Relaxed point defects in Ag2Zn7 (Cmcm)

Each is one defect in a periodic cell, named by the atoms that it adds and removes. Nearby atoms may have rearranged, and its site needn't be the most stable one. Unless it was free, the lattice is the bulk crystal's, which may come from another functional.

One Zn vacancy (Ag16Zn55), relaxed in r2SCAN:
71
Lattice="0 -9.6624 0 -8.4228 4.8312 0 0 0 -13.0158" pbc="T T T"
Ag 0 -8.775 -11.864
Zn -1.391 -6.41 -11.899
Zn -5.623 -4.004 -11.919
Zn -2.76 -4.034 -11.913
Zn -7.032 -1.579 -11.899
Zn -1.409 -1.585 -11.93
Zn -5.662 0.797 -11.913
Zn -2.8 0.827 -11.919
Zn -7.014 3.246 -11.93
Ag -4.223 -6.404 -11.845
Ag 0 -3.996 -11.834
Ag -4.199 -1.573 -11.845
Zn -1.446 -7.896 -9.762
Zn -2.584 -5.561 -9.762
Zn -5.723 -5.548 -9.762
Zn -4.205 -3.341 -9.762
Zn -6.977 -3.065 -9.762
Zn -1.471 -3.129 -9.762
Zn 0 -0.835 -9.762
Zn -5.838 -0.73 -9.762
Zn -2.7 -0.717 -9.762
Zn -4.218 1.49 -9.762
Zn -6.952 1.702 -9.762
Ag 0 -8.775 -7.66
Ag -4.223 -6.404 -7.678
Ag 0 -3.996 -7.689
Ag -4.199 -1.573 -7.678
Zn -1.391 -6.41 -7.625
Zn -5.623 -4.004 -7.605
Zn -2.76 -4.034 -7.611
Zn -7.032 -1.579 -7.625
Zn -1.409 -1.585 -7.593
Zn -5.662 0.797 -7.611
Zn -2.8 0.827 -7.605
Zn -7.014 3.246 -7.593
Zn -1.429 -8.066 -5.43
Zn -5.626 -5.652 -5.418
Zn -2.8 -5.664 -5.436
Ag 0 -5.687 -5.389
Ag -4.201 -3.273 -5.381
Zn -6.993 -3.235 -5.43
Zn -1.415 -3.241 -5.43
Ag 0 -0.851 -5.371
Zn -5.623 -0.833 -5.436
Zn -2.796 -0.821 -5.418
Zn -7.008 1.59 -5.43
Ag -4.222 1.558 -5.381
Zn 0 -8.795 -3.254
Zn -1.476 -6.501 -3.254
Zn -4.202 -6.375 -3.254
Zn -5.702 -4.084 -3.254
Zn -2.729 -4.095 -3.254
Zn 0 -3.97 -3.254
Zn -6.947 -1.67 -3.254
Zn -1.487 -1.684 -3.254
Zn -4.22 -1.543 -3.254
Zn -5.694 0.736 -3.254
Zn -2.721 0.748 -3.254
Zn -6.935 3.147 -3.254
Zn -1.429 -8.066 -1.078
Zn -5.626 -5.652 -1.09
Zn -2.8 -5.664 -1.072
Ag 0 -5.687 -1.119
Ag -4.201 -3.273 -1.127
Zn -6.993 -3.235 -1.078
Zn -1.415 -3.241 -1.078
Ag 0 -0.851 -1.137
Zn -5.623 -0.833 -1.072
Zn -2.796 -0.821 -1.09
Zn -7.008 1.59 -1.078
Ag -4.222 1.558 -1.127
